Relaxed structures from a DFT study of Ti substituting for Si at the coincidence interface of C54 TiSi2(001) with Ru(0001)

They can include metastable forms and reference structures, such as a clean host or a free molecule. Learned potentials proposed many of the starting structures, and made any amorphous part.

A periodic cell (Ru48Si55Ti29), relaxed in r2SCAN with the first 24 atoms held:
132
Lattice="9.5153 0 0 4.7153 8.2648 0 -1.969 -2.0813 23.2306" pbc="T T T"
Ru 2.445 -1.379 18.909
Ru 7.202 -1.379 18.909
Ru 4.803 2.753 18.909
Ru 9.56 2.753 18.909
Ru 0.071 0.02 18.952
Ru 4.828 0.02 18.952
Ru 2.451 1.391 18.99
Ru 7.209 1.391 18.99
Ru 2.429 4.152 18.952
Ru 7.186 4.152 18.952
Ru 4.808 5.523 18.99
Ru 9.566 5.523 18.99
Si -0.658 -1.303 20.881
Si 4.1 -1.303 20.881
Si 1.756 -0.006 20.886
Si 6.514 -0.006 20.886
Si 1.7 2.829 20.881
Si 6.458 2.829 20.881
Si 4.114 4.127 20.886
Si 8.872 4.127 20.886
Ti 4.128 1.396 21.057
Ti 8.885 1.396 21.057
Ti 6.485 5.529 21.057
Ti 11.243 5.529 21.057
Si 0.208 0.09 2.016
Si 4.961 0.09 2.021
Ti 2.623 1.484 2.034
Ti 7.378 1.485 2.025
Si 5.034 2.88 2.025
Si 9.792 2.879 2.025
Si 2.564 4.223 2.019
Si 7.319 4.223 2.019
Ti 4.979 5.616 2.025
Ti 9.734 5.618 2.032
Si 7.39 7.013 2.028
Si 12.147 7.012 2.021
Si 8.603 0.811 4.141
Si 6.156 2.151 4.148
Ti 8.555 3.549 4.148
Si 3.752 6.277 4.143
Ti 10.914 7.68 4.147
Si 3.846 0.802 4.169
Si 1.397 2.149 4.155
Ti 3.798 3.536 4.15
Si 6.201 4.945 4.153
Si 10.959 4.938 4.151
Si 8.512 6.29 4.162
Ti 6.152 7.677 4.155
Ti 13.321 7.681 6.249
Si 1.495 0.816 6.286
Si 6.246 0.808 6.289
Si 3.789 2.14 6.3
Si 8.549 2.144 6.269
Ti 6.192 3.543 6.271
Ti 10.953 3.545 6.279
Si 3.857 4.944 6.258
Si 8.596 4.949 6.279
Si 6.145 6.273 6.296
Si 10.914 6.284 6.274
Ti 8.568 7.673 6.312
Si 2.599 0.049 8.416
Si 7.398 0.079 8.36
Ti 9.771 1.475 8.43
Si 2.648 2.888 8.436
Si 7.409 2.881 8.386
Si 4.967 4.175 8.402
Si 9.709 4.172 8.39
Ti 7.375 5.62 8.449
Ti 12.145 5.564 8.369
Si 4.941 7.021 8.44
Ti 5.008 1.457 8.46
Si 9.846 6.971 8.463
Ti 2.498 1.465 10.506
Ti 7.273 1.554 10.493
Ti 9.503 5.523 10.51
Ti 4.883 5.584 10.513
Ti 11.838 7.039 10.579
Si 0.034 0.074 10.665
Si 4.86 0.118 10.734
Si 4.891 2.797 10.671
Si 9.678 2.763 10.659
Si 7.184 4.214 10.65
Si 2.465 4.33 10.664
Si 7.248 6.936 10.668
Ru 1.638 0.007 12.548
Ru 1.641 2.776 12.59
Ru 6.39 2.761 12.63
Ru 8.762 4.13 12.556
Ru 4.01 4.151 12.571
Ru 3.981 6.89 12.638
Ru 8.76 6.9 12.613
Ru 6.399 0.035 12.683
Ru 4.006 1.397 12.667
Ru 8.752 1.371 12.655
Ru 6.364 5.513 12.651
Ru 11.124 5.536 12.676
Ru 2.418 1.389 14.719
Ru 9.567 2.761 14.739
Ru 4.787 5.515 14.734
Ru 9.537 5.516 14.73
Ru 7.16 6.897 14.738
Ru 0.066 0.015 14.752
Ru 4.809 0.017 14.771
Ru 7.198 1.402 14.758
Ru 4.799 2.768 14.753
Ru 2.423 4.146 14.753
Ru 7.181 4.151 14.753
Ru 11.92 6.89 14.758
Ru -0.718 -1.37 16.818
Ru 4.035 -1.373 16.816
Ru 1.661 0.01 16.813
Ru 6.414 0.011 16.821
Ru 4.006 1.388 16.841
Ru 8.779 1.382 16.839
Ru 1.638 2.76 16.814
Ru 6.392 2.77 16.82
Ru 4.012 4.143 16.812
Ru 8.774 4.139 16.812
Ru 6.375 5.517 16.841
Ru 11.128 5.513 16.841
Si 0.583 -1.976 23.143
Si 5.339 -1.977 23.139
Ti 3.005 -0.592 23.098
Ti 7.761 -0.592 23.096
Si 0.669 0.786 23.128
Si 5.428 0.789 23.125
Si 2.939 2.155 23.139
Si 7.697 2.156 23.143
Ti 5.363 3.541 23.098
Ti 10.12 3.54 23.097
Si 3.026 4.92 23.125
Si 7.785 4.92 23.127

A periodic cell (Ru48Si55Ti29), relaxed in r2SCAN with the first 24 atoms held:
132
Lattice="9.5153 0 0 4.7153 8.2648 0 -1.969 -2.0813 23.2306" pbc="T T T"
Ru 2.445 -1.379 18.909
Ru 7.202 -1.379 18.909
Ru 4.803 2.753 18.909
Ru 9.56 2.753 18.909
Ru 0.071 0.02 18.952
Ru 4.828 0.02 18.952
Ru 2.451 1.391 18.99
Ru 7.209 1.391 18.99
Ru 2.429 4.152 18.952
Ru 7.186 4.152 18.952
Ru 4.808 5.523 18.99
Ru 9.566 5.523 18.99
Si -0.658 -1.303 20.881
Si 4.1 -1.303 20.881
Si 1.756 -0.006 20.886
Si 6.514 -0.006 20.886
Si 1.7 2.829 20.881
Si 6.458 2.829 20.881
Si 4.114 4.127 20.886
Si 8.872 4.127 20.886
Ti 4.128 1.396 21.057
Ti 8.885 1.396 21.057
Ti 6.485 5.529 21.057
Ti 11.243 5.529 21.057
Si 0.182 0.109 2.016
Si 4.939 0.109 2.019
Ti 2.595 1.501 2.033
Ti 7.355 1.501 2.021
Si 5.007 2.898 2.021
Si 9.77 2.898 2.025
Si 2.541 4.24 2.023
Si 7.299 4.241 2.013
Ti 4.954 5.635 2.023
Ti 9.714 5.632 2.03
Si 7.369 7.029 2.023
Si 12.128 7.03 2.023
Si 8.577 0.835 4.141
Si 6.133 2.175 4.138
Ti 8.531 3.572 4.145
Si 6.18 4.977 4.137
Ti 6.132 7.715 4.145
Ti 10.89 7.701 4.148
Si 3.82 0.835 4.156
Si 1.374 2.188 4.166
Ti 3.78 3.574 4.155
Si 10.936 4.964 4.163
Si 3.732 6.307 4.151
Si 8.49 6.313 4.151
Ti 6.137 3.578 6.239
Ti 3.792 -0.56 6.28
Ti 8.552 -0.552 6.263
Si 6.193 0.845 6.263
Si 1.449 0.85 6.286
Si 3.739 2.172 6.294
Si 8.503 2.18 6.28
Ti 10.904 3.583 6.309
Si 3.807 4.983 6.29
Si 8.559 4.966 6.269
Si 6.089 6.31 6.259
Si 10.866 6.305 6.29
Si 7.356 2.909 8.35
Si 2.58 0.1 8.424
Si 7.342 0.113 8.364
Ti 4.984 1.523 8.435
Ti 9.742 1.513 8.438
Si 2.644 2.941 8.425
Si 5.039 4.245 8.446
Ti 7.35 5.699 8.359
Si 4.987 7.069 8.399
Si 9.743 7.08 8.41
Si 9.619 4.245 8.468
Ti 12.095 5.634 8.453
Ti 7.294 1.434 10.473
Ti 2.529 1.525 10.511
Ti 4.836 5.677 10.518
Ti 9.745 5.722 10.533
Si 0.141 0.148 10.649
Ti 7.331 4.213 10.589
Si 12.059 6.998 10.64
Si 4.862 0.156 10.656
Si 4.966 2.824 10.701
Si 9.646 2.82 10.704
Si 2.492 4.262 10.67
Si 7.28 6.885 10.658
Ru 1.664 -0.011 12.537
Ru 6.413 0.003 12.557
Ru 1.653 2.764 12.609
Ru 4.025 4.142 12.567
Ru 4.005 6.893 12.614
Ru 8.759 6.881 12.624
Ru 4.022 1.367 12.655
Ru 8.77 1.38 12.653
Ru 6.42 2.739 12.664
Ru 8.788 4.136 12.662
Ru 6.388 5.495 12.675
Ru 11.142 5.497 12.671
Ru 0.078 0.008 14.745
Ru 4.83 0.006 14.748
Ru 2.434 1.371 14.72
Ru 7.201 1.367 14.741
Ru 4.792 5.51 14.731
Ru 9.573 2.742 14.763
Ru 4.806 2.75 14.752
Ru 2.438 4.135 14.756
Ru 7.185 4.136 14.76
Ru 9.557 5.523 14.75
Ru 7.168 6.891 14.753
Ru 11.929 6.886 14.751
Ru -0.713 -1.373 16.814
Ru 4.039 -1.372 16.813
Ru 1.662 0.007 16.815
Ru 6.418 0.002 16.815
Ru 4.015 1.376 16.84
Ru 8.779 1.376 16.841
Ru 1.65 2.754 16.818
Ru 6.399 2.752 16.818
Ru 4.024 4.136 16.815
Ru 8.779 4.136 16.818
Ru 6.376 5.513 16.84
Ru 11.141 5.51 16.843
Si 0.578 -1.962 23.138
Si 5.335 -1.965 23.136
Ti 3.001 -0.579 23.096
Ti 7.757 -0.578 23.097
Si 0.665 0.801 23.13
Si 5.423 0.802 23.126
Si 2.935 2.169 23.135
Si 7.692 2.169 23.138
Ti 5.358 3.554 23.095
Ti 10.115 3.553 23.097
Si 3.023 4.934 23.125
Si 7.78 4.933 23.13

A periodic cell (Ru48Si55Ti29), relaxed in r2SCAN with the first 24 atoms held:
132
Lattice="9.5153 0 0 4.7153 8.2648 0 -1.969 -2.0813 23.2306" pbc="T T T"
Ru 2.445 -1.379 18.909
Ru 7.202 -1.379 18.909
Ru 4.803 2.753 18.909
Ru 9.56 2.753 18.909
Ru 0.071 0.02 18.952
Ru 4.828 0.02 18.952
Ru 2.451 1.391 18.99
Ru 7.209 1.391 18.99
Ru 2.429 4.152 18.952
Ru 7.186 4.152 18.952
Ru 4.808 5.523 18.99
Ru 9.566 5.523 18.99
Si -0.658 -1.303 20.881
Si 4.1 -1.303 20.881
Si 1.756 -0.006 20.886
Si 6.514 -0.006 20.886
Si 1.7 2.829 20.881
Si 6.458 2.829 20.881
Si 4.114 4.127 20.886
Si 8.872 4.127 20.886
Ti 4.128 1.396 21.057
Ti 8.885 1.396 21.057
Ti 6.485 5.529 21.057
Ti 11.243 5.529 21.057
Si 0.191 0.101 2.009
Si 4.953 0.101 2.021
Ti 2.609 1.493 2.03
Ti 7.363 1.497 2.026
Si 5.02 2.895 2.032
Si 9.786 2.888 2.026
Si 2.557 4.23 2.025
Si 7.311 4.232 2.014
Ti 4.972 5.627 2.023
Ti 9.731 5.625 2.029
Si 7.385 7.023 2.014
Si 12.139 7.023 2.022
Si 8.597 0.837 4.138
Ti 8.543 3.563 4.144
Si 3.752 6.292 4.138
Si 8.502 6.298 4.14
Ti 6.151 7.698 4.129
Si 3.835 0.831 4.16
Si 1.385 2.162 4.162
Si 6.141 2.166 4.156
Ti 3.786 3.564 4.172
Si 10.95 4.947 4.161
Si 6.191 4.961 4.156
Ti 10.907 7.691 4.153
Ti 13.255 7.702 6.222
Si 1.4 0.757 6.315
Si 6.225 0.834 6.29
Si 3.757 2.152 6.299
Si 8.505 2.167 6.282
Ti 6.157 3.558 6.28
Ti 10.93 3.551 6.294
Si 3.835 5.012 6.315
Si 8.563 4.961 6.263
Si 6.127 6.3 6.264
Si 10.868 6.288 6.289
Ti 8.536 7.694 6.265
Si 7.396 0.046 8.397
Si 2.659 0.112 8.375
Si 2.658 2.914 8.436
Si 7.36 2.898 8.423
Si 9.675 4.209 8.407
Si 4.948 4.291 8.417
Ti 7.389 5.593 8.435
Si 9.753 7.051 8.416
Ti 4.989 1.488 8.45
Ti 9.738 1.571 8.464
Ti 12.054 5.594 8.464
Ti 5.061 7.12 8.516
Ti 2.448 1.447 10.49
Ti 7.236 1.469 10.503
Ti 9.595 5.644 10.503
Ti 4.817 5.536 10.624
Si 4.829 0.107 10.669
Si 4.867 2.769 10.68
Si 9.636 2.795 10.706
Si 2.419 4.205 10.687
Si 7.231 4.229 10.679
Si 7.148 6.895 10.661
Si 12.048 6.918 10.668
Si 0.102 0.087 10.775
Ru 6.417 0.005 12.545
Ru 1.677 0.021 12.616
Ru 1.657 2.755 12.623
Ru 6.402 2.754 12.598
Ru 4 4.127 12.596
Ru 8.774 4.152 12.576
Ru 8.747 6.89 12.605
Ru 4.001 1.381 12.651
Ru 8.755 1.378 12.658
Ru 6.382 5.52 12.666
Ru 11.119 5.511 12.663
Ru 3.99 6.885 12.663
Ru 4.828 0.012 14.749
Ru 2.439 1.392 14.747
Ru 7.18 1.382 14.724
Ru 4.815 2.755 14.749
Ru 4.793 5.511 14.741
Ru 9.543 5.522 14.727
Ru 0.072 0.017 14.763
Ru 9.566 2.76 14.752
Ru 2.419 4.145 14.763
Ru 7.188 4.132 14.755
Ru 7.169 6.892 14.757
Ru 11.913 6.893 14.758
Ru -0.719 -1.372 16.818
Ru 4.043 -1.372 16.817
Ru 1.663 0.009 16.819
Ru 6.417 0.009 16.816
Ru 4.022 1.38 16.841
Ru 8.771 1.383 16.839
Ru 1.64 2.76 16.82
Ru 6.4 2.758 16.818
Ru 4.017 4.135 16.816
Ru 8.777 4.142 16.814
Ru 6.378 5.511 16.842
Ru 11.129 5.514 16.845
Si 0.583 -1.966 23.137
Si 5.339 -1.969 23.139
Ti 3.004 -0.583 23.099
Ti 7.762 -0.583 23.094
Si 0.668 0.796 23.129
Si 5.427 0.796 23.127
Si 2.938 2.162 23.139
Si 7.695 2.161 23.141
Ti 5.362 3.547 23.093
Ti 10.119 3.548 23.097
Si 3.026 4.928 23.123
Si 7.783 4.928 23.128

A periodic cell (Ru48Si55Ti29), relaxed in r2SCAN with the first 24 atoms held:
132
Lattice="9.5153 0 0 4.7153 8.2648 0 -1.969 -2.0813 23.2306" pbc="T T T"
Ru 2.445 -1.379 18.909
Ru 7.202 -1.379 18.909
Ru 4.803 2.753 18.909
Ru 9.56 2.753 18.909
Ru 0.071 0.02 18.952
Ru 4.828 0.02 18.952
Ru 2.451 1.391 18.99
Ru 7.209 1.391 18.99
Ru 2.429 4.152 18.952
Ru 7.186 4.152 18.952
Ru 4.808 5.523 18.99
Ru 9.566 5.523 18.99
Si -0.658 -1.303 20.881
Si 4.1 -1.303 20.881
Si 1.756 -0.006 20.886
Si 6.514 -0.006 20.886
Si 1.7 2.829 20.881
Si 6.458 2.829 20.881
Si 4.114 4.127 20.886
Si 8.872 4.127 20.886
Ti 4.128 1.396 21.057
Ti 8.885 1.396 21.057
Ti 6.485 5.529 21.057
Ti 11.243 5.529 21.057
Si 0.183 0.076 2.015
Si 4.939 0.076 2.012
Ti 2.595 1.472 2.03
Ti 7.352 1.47 2.026
Si 5.014 2.865 2.025
Si 9.764 2.868 2.03
Si 2.538 4.21 2.021
Si 7.304 4.203 2.026
Ti 4.961 5.599 2.025
Ti 9.716 5.603 2.031
Si 7.37 6.997 2.025
Si 12.131 6.999 2.018
Si 3.815 0.786 4.146
Si 8.567 0.794 4.138
Ti 3.77 3.517 4.147
Si 3.722 6.243 4.135
Ti 6.125 7.655 4.147
Ti 10.88 7.651 4.139
Si 1.368 2.137 4.157
Si 6.128 2.115 4.168
Ti 8.527 3.517 4.174
Si 6.173 4.91 4.153
Si 10.931 4.923 4.165
Si 8.484 6.258 4.157
Ti 13.298 7.639 6.216
Si 1.463 0.795 6.272
Si 6.202 0.77 6.292
Si 3.762 2.118 6.279
Si 8.49 2.071 6.326
Ti 6.163 3.526 6.285
Ti 10.904 3.53 6.289
Si 3.815 4.913 6.276
Si 8.564 4.936 6.288
Si 6.108 6.244 6.278
Si 10.914 6.317 6.324
Ti 8.505 7.653 6.268
Si 2.573 0.025 8.401
Si 7.366 2.786 8.441
Si 2.641 2.87 8.417
Si 4.946 4.171 8.417
Si 9.656 4.169 8.411
Ti 7.332 5.595 8.449
Si 4.977 7.008 8.366
Si 9.73 7.01 8.4
Ti 7.426 -0.027 8.525
Ti 4.945 1.473 8.45
Ti 9.805 1.486 8.452
Ti 12.098 5.509 8.463
Ti 2.473 1.43 10.496
Ti 4.845 5.621 10.498
Ti 9.609 5.59 10.497
Ti 7.227 1.51 10.635
Si 0.012 0.122 10.655
Si 4.905 0.121 10.672
Si 4.857 2.81 10.682
Si 9.657 2.793 10.686
Si 2.478 4.222 10.698
Si 7.209 4.248 10.666
Si 7.253 6.912 10.676
Si 12.005 6.925 10.774
Ru 1.646 0.024 12.562
Ru 1.654 2.764 12.604
Ru 6.386 2.791 12.639
Ru 4.032 4.157 12.592
Ru 8.769 4.158 12.554
Ru 6.365 5.523 12.65
Ru 11.12 5.537 12.641
Ru 4.021 6.898 12.636
Ru 8.775 6.908 12.585
Ru 6.404 0.037 12.651
Ru 4.006 1.395 12.66
Ru 8.784 1.387 12.68
Ru 2.429 1.386 14.725
Ru 7.195 1.401 14.746
Ru 2.43 4.155 14.75
Ru 4.798 5.518 14.742
Ru 9.543 5.525 14.723
Ru 7.171 6.903 14.742
Ru 0.078 0.018 14.76
Ru 4.82 0.018 14.762
Ru 4.8 2.767 14.761
Ru 9.574 2.781 14.753
Ru 7.195 4.158 14.754
Ru 11.927 6.895 14.759
Ru -0.713 -1.369 16.819
Ru 4.041 -1.37 16.816
Ru 1.664 0.013 16.817
Ru 6.418 0.012 16.819
Ru 4.014 1.385 16.844
Ru 8.781 1.388 16.84
Ru 1.645 2.765 16.813
Ru 6.398 2.772 16.818
Ru 4.018 4.147 16.819
Ru 8.778 4.148 16.817
Ru 6.38 5.52 16.841
Ru 11.13 5.516 16.839
Si 0.571 -1.989 23.141
Si 5.328 -1.988 23.137
Ti 2.993 -0.603 23.095
Ti 7.75 -0.603 23.097
Si 0.659 0.777 23.13
Si 5.416 0.777 23.129
Si 2.927 2.139 23.141
Si 7.686 2.143 23.142
Ti 5.351 3.527 23.099
Ti 10.108 3.527 23.095
Si 3.015 4.907 23.126
Si 7.772 4.906 23.127

A slab (Ru48Si55Ti29), relaxed in r2SCAN with the first 24 atoms held:
132
Lattice="9.5153 0 0 4.7153 8.2648 0 0 0 34.15" pbc="T T F"
Ru 4.803 2.753 12.722
Ru 9.56 2.753 12.722
Ru 7.16 6.886 12.722
Ru 11.917 6.886 12.722
Ru 0.071 0.02 12.765
Ru 4.828 0.02 12.765
Ru 2.451 1.391 12.802
Ru 7.209 1.391 12.802
Ru 2.429 4.152 12.765
Ru 7.186 4.152 12.765
Ru 4.808 5.523 12.802
Ru 9.566 5.523 12.802
Si 1.7 2.829 14.694
Si 6.458 2.829 14.694
Si 4.114 4.127 14.698
Si 8.872 4.127 14.698
Si 4.057 6.962 14.694
Si 8.815 6.962 14.694
Si 6.471 8.259 14.698
Si 11.229 8.259 14.698
Ti 4.128 1.396 14.869
Ti 8.885 1.396 14.869
Ti 6.485 5.529 14.869
Ti 11.243 5.529 14.869
Ru 1.663 0.003 6.504
Ru 6.421 0.004 6.504
Ru 4.032 1.383 6.506
Ru 8.79 1.383 6.506
Ru 1.649 2.764 6.504
Ru 6.407 2.764 6.504
Ru 4.021 4.136 6.504
Ru 8.778 4.136 6.504
Ru 6.39 5.515 6.506
Ru 11.147 5.515 6.506
Ru 4.007 6.897 6.504
Ru 8.765 6.897 6.504
Ru 0.073 0.011 8.525
Ru 4.831 0.011 8.525
Ru 2.445 1.387 8.524
Ru 7.203 1.387 8.524
Ru 4.816 2.761 8.523
Ru 9.574 2.761 8.523
Ru 2.431 4.144 8.525
Ru 7.188 4.144 8.525
Ru 4.803 5.519 8.525
Ru 9.561 5.519 8.524
Ru 7.174 6.894 8.523
Ru 11.931 6.894 8.523
Ru 1.664 0.004 10.619
Ru 6.421 0.004 10.619
Ru 4.026 1.385 10.639
Ru 8.784 1.385 10.639
Ru 1.639 2.765 10.62
Ru 6.396 2.765 10.62
Ru 4.021 4.136 10.62
Ru 8.779 4.136 10.619
Ru 6.384 5.517 10.639
Ru 11.142 5.517 10.639
Ru 3.996 6.897 10.62
Ru 8.754 6.897 10.62
Si 0.666 0.8 16.946
Si 5.424 0.796 16.948
Ti 5.358 3.549 16.915
Ti 10.116 3.551 16.916
Si 3.023 4.931 16.949
Si 7.781 4.93 16.945
Ti 7.716 7.682 16.916
Ti 12.475 7.682 16.916
Si 2.935 2.164 16.959
Si 7.692 2.163 16.956
Si 5.293 6.296 16.957
Si 10.052 6.296 16.961
Si 3.048 0.808 19.081
Si 7.808 0.808 19.08
Si 5.334 2.153 19.073
Si 10.09 2.154 19.074
Ti 2.99 3.546 19.088
Ti 7.75 3.546 19.081
Si 5.402 4.941 19.075
Si 10.164 4.94 19.084
Si 7.696 6.285 19.072
Si 12.45 6.285 19.076
Ti 5.35 7.678 19.081
Ti 10.11 7.677 19.091
Si 4.166 0.084 21.213
Si 8.922 0.077 21.208
Ti 1.808 1.483 21.211
Ti 6.566 1.469 21.209
Si 4.214 2.875 21.214
Si 8.968 2.877 21.214
Si 6.519 4.212 21.201
Si 11.28 4.224 21.224
Ti 4.167 5.613 21.212
Ti 8.922 5.608 21.214
Si 6.572 7.003 21.204
Si 11.33 7 21.234
Si 1.802 0.071 23.322
Ti 4.189 1.484 23.337
Ti 8.951 1.469 23.325
Si 6.595 2.881 23.312
Si 4.138 4.222 23.341
Ti 6.555 5.605 23.321
Si 8.954 7.013 23.339
Si 6.541 0.086 23.367
Si 1.822 2.884 23.352
Si 8.908 4.211 23.36
Ti 11.324 5.608 23.378
Si 4.202 6.998 23.366
Si 0.633 0.742 25.43
Si 7.722 2.159 25.436
Ti 5.373 3.533 25.433
Si 5.388 0.871 25.519
Si 2.952 2.145 25.462
Ti 10.119 3.561 25.53
Si 7.696 4.955 25.53
Si 5.363 6.255 25.46
Si 10.075 6.325 25.463
Ti 7.739 7.675 25.488
Ti 12.46 7.654 25.527
Si 3.061 4.922 25.587
Si 3.067 0.871 27.54
Si 7.692 0.919 27.527
Si 10.04 1.933 27.538
Ti 7.829 3.495 27.62
Si 10.033 5.186 27.598
Ti 5.286 7.677 27.586
Ti 10.083 7.74 27.575
Si 5.281 2.319 27.733
Ti 2.727 3.449 27.661
Ti 5.163 4.932 27.66
Si 7.562 6.161 27.683
Si 12.402 6.17 27.805

A slab (Ru48Si55Ti29), relaxed in r2SCAN with the first 24 atoms held:
132
Lattice="9.5153 0 0 4.7153 8.2648 0 0 0 34.15" pbc="T T F"
Ru 4.803 2.753 12.722
Ru 9.56 2.753 12.722
Ru 7.16 6.886 12.722
Ru 11.917 6.886 12.722
Ru 0.071 0.02 12.765
Ru 4.828 0.02 12.765
Ru 2.451 1.391 12.802
Ru 7.209 1.391 12.802
Ru 2.429 4.152 12.765
Ru 7.186 4.152 12.765
Ru 4.808 5.523 12.802
Ru 9.566 5.523 12.802
Si 1.7 2.829 14.694
Si 6.458 2.829 14.694
Si 4.114 4.127 14.698
Si 8.872 4.127 14.698
Si 4.057 6.962 14.694
Si 8.815 6.962 14.694
Si 6.471 8.259 14.698
Si 11.229 8.259 14.698
Ti 4.128 1.396 14.869
Ti 8.885 1.396 14.869
Ti 6.485 5.529 14.869
Ti 11.243 5.529 14.869
Ru 1.663 0.004 6.504
Ru 6.421 0.004 6.504
Ru 4.032 1.383 6.506
Ru 8.79 1.383 6.506
Ru 1.649 2.764 6.504
Ru 6.407 2.764 6.504
Ru 4.021 4.136 6.504
Ru 8.778 4.136 6.504
Ru 6.39 5.515 6.506
Ru 11.147 5.515 6.506
Ru 4.007 6.897 6.504
Ru 8.765 6.897 6.504
Ru 0.073 0.011 8.525
Ru 4.831 0.011 8.525
Ru 2.445 1.387 8.524
Ru 7.203 1.387 8.524
Ru 4.816 2.761 8.523
Ru 9.574 2.761 8.523
Ru 2.431 4.144 8.525
Ru 7.188 4.144 8.525
Ru 4.803 5.519 8.524
Ru 9.561 5.519 8.524
Ru 7.174 6.894 8.522
Ru 11.932 6.894 8.522
Ru 1.664 0.004 10.619
Ru 6.421 0.004 10.619
Ru 4.026 1.385 10.639
Ru 8.784 1.385 10.639
Ru 1.639 2.765 10.619
Ru 6.396 2.765 10.619
Ru 4.021 4.136 10.619
Ru 8.779 4.136 10.619
Ru 6.384 5.517 10.639
Ru 11.142 5.517 10.639
Ru 3.996 6.897 10.62
Ru 8.754 6.897 10.62
Si 0.665 0.796 16.949
Si 5.423 0.799 16.947
Ti 10.115 3.549 16.915
Ti 5.358 3.55 16.916
Si 3.023 4.929 16.945
Si 7.78 4.93 16.949
Ti 7.716 7.682 16.916
Ti 12.473 7.682 16.916
Si 2.933 2.163 16.956
Si 7.692 2.164 16.959
Si 5.293 6.296 16.961
Si 10.049 6.296 16.957
Si 3.049 0.808 19.081
Si 7.805 0.808 19.081
Si 5.332 2.153 19.074
Si 10.091 2.153 19.073
Ti 2.992 3.546 19.082
Ti 7.747 3.546 19.089
Si 5.405 4.94 19.085
Si 10.159 4.941 19.076
Si 7.691 6.285 19.077
Si 12.453 6.285 19.072
Ti 5.352 7.677 19.091
Ti 10.106 7.678 19.081
Si 4.163 0.077 21.209
Si 8.924 0.085 21.213
Ti 1.808 1.47 21.21
Ti 6.565 1.483 21.212
Si 4.21 2.878 21.214
Si 8.972 2.876 21.215
Si 6.521 4.224 21.224
Si 11.277 4.213 21.201
Ti 4.163 5.609 21.215
Ti 8.924 5.614 21.212
Si 6.573 7.001 21.235
Si 11.33 7.004 21.205
Si 6.559 0.073 23.323
Ti 4.193 1.47 23.326
Ti 8.946 1.485 23.338
Si 1.836 2.882 23.313
Si 8.895 4.223 23.341
Ti 11.311 5.606 23.321
Si 4.195 7.014 23.339
Si 1.784 0.088 23.369
Si 6.58 2.885 23.351
Si 4.15 4.213 23.36
Ti 6.567 5.608 23.379
Si 8.961 6.999 23.368
Si 5.394 0.746 25.431
Si 2.966 2.161 25.437
Ti 10.13 3.536 25.433
Si 0.628 0.873 25.521
Si 7.708 2.145 25.462
Ti 5.362 3.563 25.529
Si 2.939 4.955 25.529
Si 5.319 6.326 25.464
Si 10.122 6.257 25.462
Ti 7.704 7.656 25.528
Ti 12.498 7.677 25.489
Si 7.819 4.923 25.587
Si 2.929 0.923 27.527
Si 7.825 0.873 27.54
Si 5.274 1.938 27.537
Ti 3.065 3.499 27.621
Si 5.269 5.186 27.596
Ti 5.324 7.742 27.576
Ti 10.041 7.682 27.587
Si 10.036 2.322 27.734
Ti 7.478 3.45 27.663
Ti 9.911 4.934 27.66
Si 12.312 6.162 27.678
Si 7.638 6.171 27.812
